Relaxed structures: amorphous Ge17Si15As10Te58

A learned potential made each cell by melting and quenching, and set its density. DFT then relaxed only the atoms.

A cell of the glass (As8Ge14Si12Te47), relaxed in r2SCAN-D3:
81
Lattice="14.0021 0 0 0 14.0021 0 0 0 14.0021" pbc="T T T"
Ge 13.235 13.313 0.11
Te 7.299 0.806 0.345
As 2.831 12.555 0.481
Ge 9.793 1.682 0.932
Te 8.259 7.667 1.094
Te 9.597 11.815 1.268
Te 13.644 7.214 1.356
Te 0.147 3.321 1.467
Te 11.639 9.149 1.477
Si 8.742 5.318 1.712
Si 2.094 1.745 1.784
Te 4.751 11.272 1.794
As 12.138 11.787 1.845
As 1.339 13.498 2.29
Te 6.612 4.249 2.619
Te 3.169 7.154 2.793
Te 0.724 10.356 3.395
Te 3.27 2.901 3.646
Te 12.664 1.464 3.719
Te 10.335 4.908 3.657
As 0.788 7.75 3.701
Ge 3.234 10.814 3.889
Ge 4.914 0.809 4.118
Te 8.443 1.069 4.133
Si 8.293 3.591 4.409
Te 2.648 13.289 4.601
Te 6.703 7.893 4.968
Si 4.199 7.488 5.05
Ge 10.733 0.525 5.25
Te 6.769 11.981 5.303
Te 10.648 11.935 5.716
Te 13.704 5.238 5.766
Ge 13.476 2.635 5.929
As 3.492 9.569 6.013
Si 5.856 9.849 6.341
Te 4.023 5.486 6.6
Te 10.044 7.946 6.636
Te 5.11 1.47 6.754
Te 7.754 4.199 6.786
Te 13.176 12.286 6.789
As 10.141 5.339 6.946
Te 1.658 1.674 6.956
As 6.956 13.709 7.299
Si 1.623 5.481 7.437
Te 11.327 1.989 7.488
Te 3.066 12.295 8.275
Si 12.154 13.771 8.55
Si 1.455 3.487 8.668
Te 1.546 7.678 8.763
Te 6.449 9.817 8.786
Ge 5.611 12.34 8.932
Ge 9.162 8.062 9.236
Te 9.879 12.852 9.227
Ge 12.433 6.949 9.346
Te 10.089 5.388 9.612
Te 11.463 9.51 9.56
As 13.355 3.093 9.76
Te 13.854 0.544 10.204
Te 3.464 3.372 10.161
Te 7.702 2.399 10.535
Te 2.288 10.897 10.547
Ge 1.436 6.915 11.31
Te 6.587 6.228 11.45
Te 5.489 12.972 11.454
Si 9.677 13.186 11.716
Si 7.6 0.308 11.905
Si 2.149 4.647 11.884
Te 12.824 6.975 12.092
Ge 11.761 9.679 12.26
Te 7.65 9.983 12.266
Ge 8.803 7.527 12.446
Te 13.971 3.445 12.489
Te 13.877 11.262 12.536
Te 2.882 8.577 12.658
Te 11.266 0.846 12.753
Ge 6.966 3.714 12.807
Si 9.784 11.131 12.824
Ge 5.057 7.062 13.511
Te 9.633 4.18 13.629
Te 3.477 1.05 13.785
Te 3.574 4.788 13.891

A cell of the glass (As8Ge13Si12Te46), relaxed in r2SCAN-D3:
79
Lattice="13.8885 0 0 0 13.8885 0 0 0 13.8885" pbc="T T T"
Te 7.045 2.06 0.297
As 8.95 10.753 0.44
Te 0.512 8.288 0.641
Te 4.902 9.936 0.637
Te 10.916 3.106 0.911
As 10.208 7.095 0.857
Te 12.511 12.195 1.131
Si 7.286 9.304 1.22
Ge 6.207 4.127 1.581
As 8.59 12.685 1.893
Si 2.474 4.012 2.094
Ge 12.214 8.24 2.098
Te 0.549 2.384 2.315
Ge 10.203 5.16 2.34
Te 2.588 12.648 2.72
Si 4.693 11.244 2.788
Te 1.874 6.286 2.963
Ge 4.504 7.066 3.184
Te 4.538 3.245 3.35
Te 11.921 10.51 3.255
As 6.384 12.817 3.285
Te 7.842 5.12 3.423
Te 7.905 8.893 3.625
Te 12.176 6.166 3.748
Si 8.157 11.395 3.828
Te 12.032 0.504 4.264
Te 3.76 9.447 4.463
Te 9.442 0.579 5.274
Ge 2.706 13.201 5.308
Te 2.671 1.919 5.702
Te 4.814 6.106 5.726
Te 9.188 11.85 6.063
Te 6.561 1.556 6.287
Te 4.964 12.449 6.332
Si 13.192 0.32 6.503
As 5.296 8.593 6.456
Te 13.295 4.386 6.578
Te 0.725 12.161 6.642
Si 0.547 2.228 7.008
Te 1.246 8.195 6.953
Te 8.308 3.43 7.456
Si 3.493 8.634 8.044
Ge 1.398 5.729 8.061
Ge 4.756 0.861 8.191
Te 10.567 8.848 8.205
Te 11.55 0.069 8.41
Ge 6.102 5.525 8.621
Te 3.526 10.947 9.14
Te 7.111 13.647 9.236
Te 1.355 1.963 9.392
Ge 7.748 2.333 9.759
Te 4.026 7.008 9.883
Si 12.862 1.539 10.013
Si 12.333 8.629 9.987
Te 5.352 3.329 10.098
Te 13.811 6.659 10.231
Si 9.161 8.183 10.241
Te 11.525 3.618 10.337
Te 8.333 5.839 10.286
Te 13.611 10.802 10.503
Te 7.097 9.636 10.569
Te 10.262 12.081 10.998
As 2.167 9.784 11.062
Ge 9.626 2.202 11.434
As 10.879 8.63 11.881
Te 6.546 13.265 11.987
Si 8.16 11.314 12.123
Te 13.043 0.37 12.331
Te 0.963 4.551 12.589
Te 11.463 6.205 12.659
Ge 10.277 0.167 12.861
Te 2.259 11.674 12.931
Te 3.353 1.49 13.172
As 8.858 3.718 13.24
Ge 13.793 10.581 13.369
Ge 0.809 2.132 13.574
Te 5.004 5.616 13.623
Si 3.12 3.954 13.74
Te 7.852 7.332 13.676

A cell of the glass (As8Ge14Si12Te47), relaxed in r2SCAN-D3:
81
Lattice="14.0021 0 0 0 14.0021 0 0 0 14.0021" pbc="T T T"
Te 2.671 11.742 0.096
Te 5.721 8.381 0.201
Te 11.294 2.537 0.386
Ge 0.588 1.002 0.815
Ge 2.865 3.655 0.761
Te 7.624 0.316 0.899
Si 7.946 11.799 0.852
Ge 11.327 13.016 0.87
Te 8.614 4.951 0.974
Ge 6.19 5.924 1.223
As 11.014 9.503 1.749
Te 2.528 6.039 1.862
Te 12.559 5.842 2.033
As 12.446 0.897 2.101
Te 2.885 1.41 2.098
Te 6.038 10.755 2.175
As 9.872 11.628 2.27
Si 10.117 5.979 2.745
Te 13.3 10.132 2.971
Te 5.051 5.594 3.54
Te 9.43 8.305 3.452
Te 2.938 9.226 3.608
Te 6.011 13.086 4.075
Te 9.457 2.263 4.324
Ge 13.175 5.041 4.62
Si 9.625 4.75 4.676
Te 13.873 2.501 4.772
Te 1.427 12.576 5.104
Te 7.482 5.972 5.249
Te 11.631 12.991 5.276
Te 13.085 8.897 5.448
Si 1.569 8.148 5.451
Si 3.203 10.87 5.532
Ge 11.598 1.584 5.644
Te 1.541 5.658 5.637
Te 5.864 1.857 5.652
As 5.523 11.289 5.909
Te 11.267 5.316 6.478
As 3.882 0.72 6.93
Te 4.742 4.293 7.213
Te 2.757 9.212 7.434
Si 5.173 12.852 7.669
Ge 12.437 13.192 7.727
Te 1.114 13.097 7.834
Te 11.622 1.611 8.263
Ge 13.879 9.899 8.285
Te 7.639 13.483 8.32
Ge 7.068 5.699 8.362
Si 4.615 2.213 8.599
Te 8.583 3.448 8.593
Te 9.364 7.789 8.558
Te 13.115 7.331 8.763
Te 7.065 9.344 8.962
Si 6.837 1.794 9.186
Te 11.377 11.287 9.24
Te 1.132 3.696 9.548
Te 3.763 6.513 9.529
Te 4.389 11.778 9.845
Te 3.217 2.247 10.697
Ge 6.701 12.71 10.819
Si 9.565 6.839 10.938
Ge 5.52 8.163 10.967
Te 0.378 13.961 10.967
Si 0.147 7.196 11.057
Te 11.118 4.876 11.196
As 1.954 5.576 11.204
Te 1.22 9.487 11.238
Te 9.964 0.429 11.259
Te 7.164 6.035 11.326
Ge 12.054 12.809 11.312
Te 6.453 1.221 11.661
Te 8.016 10.975 12.417
Te 10.605 8.543 12.453
Ge 12.444 6.576 12.841
Te 0.677 3.22 13.421
As 12.679 11.619 13.396
Si 0.616 13.036 13.357
Te 5.095 4.205 13.493
Ge 3.237 7.478 13.551
Si 9.891 0.546 13.762
As 1.511 9.388 13.896

A cell of the glass (As8Ge14Si12Te47), relaxed in r2SCAN-D3:
81
Lattice="14.0021 0 0 0 14.0021 0 0 0 14.0021" pbc="T T T"
Te 6.68 1.166 0.415
Te 13.259 5.208 0.486
Ge 13.101 12.824 0.477
Te 5.798 6.133 0.781
Te 2.53 3.507 0.897
Ge 1.836 6.139 0.992
Te 1.38 11.892 1.311
Te 7.227 9.457 1.625
Te 9.51 11.612 1.864
Te 5.029 12.479 1.987
Te 11.416 13.845 2.093
Si 12.652 5.806 2.967
Te 8.007 3.315 3.216
Ge 6.081 5.072 3.197
As 7.946 13.214 3.197
As 5.416 10.27 3.384
Te 4.498 1.435 3.516
Te 11.671 3.57 3.468
Te 10.998 7.657 3.526
Te 0.986 6.461 3.592
Si 0.757 12.485 3.686
Te 0.169 0.915 3.984
Te 3.655 4.055 4.085
Te 12.951 10.834 4.193
Te 6.642 7.178 4.595
Si 7.009 11.555 4.657
Ge 9.662 4.664 4.908
Te 9.699 0.088 5.08
Ge 2.505 0.703 5.124
Ge 6.904 1.308 5.192
Te 2.677 12.126 5.286
Te 8.798 9.976 5.536
Ge 11.65 7.687 6.103
Te 5.949 12.865 6.547
Si 4.15 3.657 6.597
As 12.547 11.759 6.602
Ge 10.085 11.987 6.57
Te 13.163 5.692 6.82
Te 1.292 9.102 6.989
Te 10.025 2.943 7.055
Te 6.511 3.199 7.156
Te 3.494 6.029 7.179
As 6.001 6.813 7.195
Te 5.277 9.43 7.204
Si 12.814 9.509 7.247
Te 2.429 2.013 7.38
Te 9.589 7.107 7.652
Si 10.987 5.029 7.994
Ge 6.944 11.476 9.006
Te 9.369 12.608 8.984
As 1.909 7.988 9.324
Ge 4.032 9.272 9.528
Te 12.024 9.188 9.62
Te 12.273 2.194 9.952
Si 11.653 4.61 10.192
Te 5.203 13.134 10.34
Ge 0.453 9.623 10.491
Te 7.82 4.716 10.602
As 13.536 6.015 10.586
Te 5.834 7.678 10.592
Te 7.893 9.541 10.593
Te 1.355 12.054 10.575
As 7.287 2.179 10.819
Si 3.707 11.206 10.959
Te 1.136 3.979 11.065
Te 3.223 5.789 11.568
Te 3.284 1.055 11.768
Si 10.009 4.754 11.85
Si 11.604 1.515 12.298
Te 9.944 13.59 12.319
Ge 5.393 2.312 12.447
Si 12.65 6.844 12.673
Te 10.15 7.133 12.743
Si 8.529 1.659 12.809
Te 11.863 10.951 13.048
Te 13.957 9.058 13.139
Te 3.977 10.045 13.139
Te 13.872 0.908 13.165
Ge 4.442 4.365 13.428
As 10.278 3.103 13.533
Ge 6.315 11.337 13.8

A cell of the glass (As8Ge13Si12Te46), relaxed in r2SCAN-D3:
79
Lattice="13.8885 0 0 0 13.8885 0 0 0 13.8885" pbc="T T T"
Te 0.273 11.345 0.008
Te 7.191 12.168 0.233
Ge 9.765 11.643 0.435
Te 3.922 13.014 0.406
Te 10.717 5.272 0.498
Te 10.22 9.064 0.626
Ge 2.865 10.482 0.636
Te 7.548 2.545 0.771
Te 11.937 1.141 0.963
Te 3.233 7.008 0.963
Te 0.589 4.26 1.309
As 7.017 6.578 1.358
Si 9.281 3.807 1.944
Si 8.3 8.486 2.136
Ge 10.935 12.941 2.229
Te 3.863 2.939 2.268
Si 12.469 5.344 2.338
Si 0.463 11.799 2.428
Te 6.906 10.572 2.579
Si 1.568 6.156 2.653
As 5.108 7.199 2.772
Te 1.121 0.368 2.946
Ge 10.759 2.307 2.999
Te 13.41 7.593 3.005
Ge 6.286 1.891 3.062
Si 8.162 5.452 3.133
Te 2.33 10.467 3.351
As 12.314 11.282 3.436
Si 4.459 5.008 3.523
Te 9.593 0.291 4.118
Te 9.339 7.378 4.212
Te 11.931 4.108 4.476
Te 6.602 4.211 4.749
As 2.451 5.366 4.77
As 0.756 0.235 5.41
Te 4.756 0.19 5.577
Te 3.318 7.617 5.85
Te 12.999 12.158 5.765
Te 8.435 10.425 5.856
Ge 3.719 2.739 6.445
As 2.842 12.557 6.53
Te 6.985 0.159 7.338
Te 12.416 2.128 7.322
Te 4.509 10.623 7.424
Te 9.328 4.68 7.546
Te 1.467 8.761 7.547
Si 6.841 11.537 7.461
Ge 9.332 9.263 7.993
Te 5.627 3.307 8.244
Te 6.217 7.167 8.348
Te 13.182 5.794 8.445
Te 11.802 9.758 8.373
Te 10.104 13.569 8.42
Te 2.037 2.172 8.621
Si 11.473 3.993 8.731
Ge 8.778 6.94 8.698
Si 2.416 13.497 8.688
Te 0.342 12.306 9.3
Ge 12.283 0.7 9.693
Si 12.164 7.695 9.812
Te 7.635 10.551 9.761
Ge 4.289 1.957 10.016
Ge 8.386 2.599 9.999
Ge 2.13 8.041 10.049
As 4.283 13.362 10.178
Te 3.022 5.638 10.41
Si 5.498 6.235 10.589
Ge 9.08 12.67 10.579
Te 10.936 3.12 11.032
Te 9.953 7.227 11.001
Te 3.806 9.729 11.214
Te 7.455 0.477 11.632
Te 13.871 8.339 11.552
Te 6.961 4.479 11.682
As 2.579 13.089 12.016
Te 11.092 12.059 12.1
Te 5.692 8.058 12.344
Te 1.602 1.611 12.397
Te 4.105 2.875 12.463

A cell of the glass (As8Ge14Si12Te46), relaxed in r2SCAN-D3:
80
Lattice="13.9356 0 0 0 13.9356 0 0 0 13.9356" pbc="T T T"
Te 0.513 10.742 0.332
Te 7.942 11.989 0.621
Te 4.325 6.202 0.692
Ge 6.188 8.001 0.653
As 4.463 1.384 0.871
Te 12.558 4.856 0.894
As 6.898 1.095 1.27
Te 8.626 4.834 1.315
Te 4.111 12.913 1.722
Ge 10.713 3.065 1.794
Ge 1.498 12.566 1.962
Te 10.754 9.804 2.113
Te 11.541 13.639 2.063
Ge 0.081 0.743 2.342
Ge 6.806 3.38 2.525
Te 2.078 4.108 2.571
Ge 5.383 5.526 3.039
Te 3.195 9.091 3.033
Si 13.684 4.869 3.114
Te 6.966 7.846 3.214
Ge 8.621 10.014 3.793
Ge 1.865 11.111 3.948
Te 13.791 7.192 4.165
Te 7.954 2.172 4.552
Te 12.359 3.3 4.648
As 3.421 5.159 4.574
Si 2.344 7.326 4.618
Te 10.518 5.443 4.816
Te 7.491 12.227 4.811
Te 13.482 10.674 5.01
As 13.431 13.309 4.992
Te 10.144 8.809 5.58
Te 3.345 12.374 5.726
Si 8.637 4.144 5.915
Te 1.889 2.135 5.99
Te 6.806 5.824 6.318
Te 11.459 0.098 6.484
Si 1.334 13.656 6.485
Te 2.823 8.492 6.848
Te 6.522 9.168 7.401
Te 8.137 12.841 7.422
Te 0.936 5.22 7.484
As 9.103 9.372 7.905
Te 9.343 2.978 8.068
Te 12.012 3.958 8.073
Si 2.34 3.23 8.228
Te 12.844 8.679 8.371
Te 4.873 3.105 8.554
Si 1.245 7.522 8.554
Si 6.647 11.264 8.783
Te 0.657 13.164 8.837
Ge 12.268 0.574 8.977
Ge 6.978 5.171 9.024
As 9.105 7.229 9.231
Te 4.427 12.282 9.43
Ge 11.397 7.287 10.218
Te 1.262 2.271 10.296
Te 5.478 7.006 10.458
Te 12.235 4.914 10.673
Te 1.947 8.144 10.843
Si 7.608 8.28 10.812
As 7.913 10.654 10.768
Te 7.651 0.611 10.892
Ge 13.774 9.816 10.861
Ge 4.814 3.234 11.241
Si 5.62 13.164 11.451
Te 2.47 4.37 11.683
Te 11.54 12.49 11.759
Ge 0.357 12.379 12.166
Te 3.826 0.825 12.263
Te 12.08 8.358 12.462
Si 6.49 11.33 12.598
Te 6.944 4.212 12.765
Te 10.331 2.341 13.019
Si 7.804 1.875 13.126
Te 8.498 7.758 13.179
Te 4.704 9.764 13.391
Te 0.169 1.122 13.46
Si 11.739 0.253 13.574
As 9.787 10.233 13.732
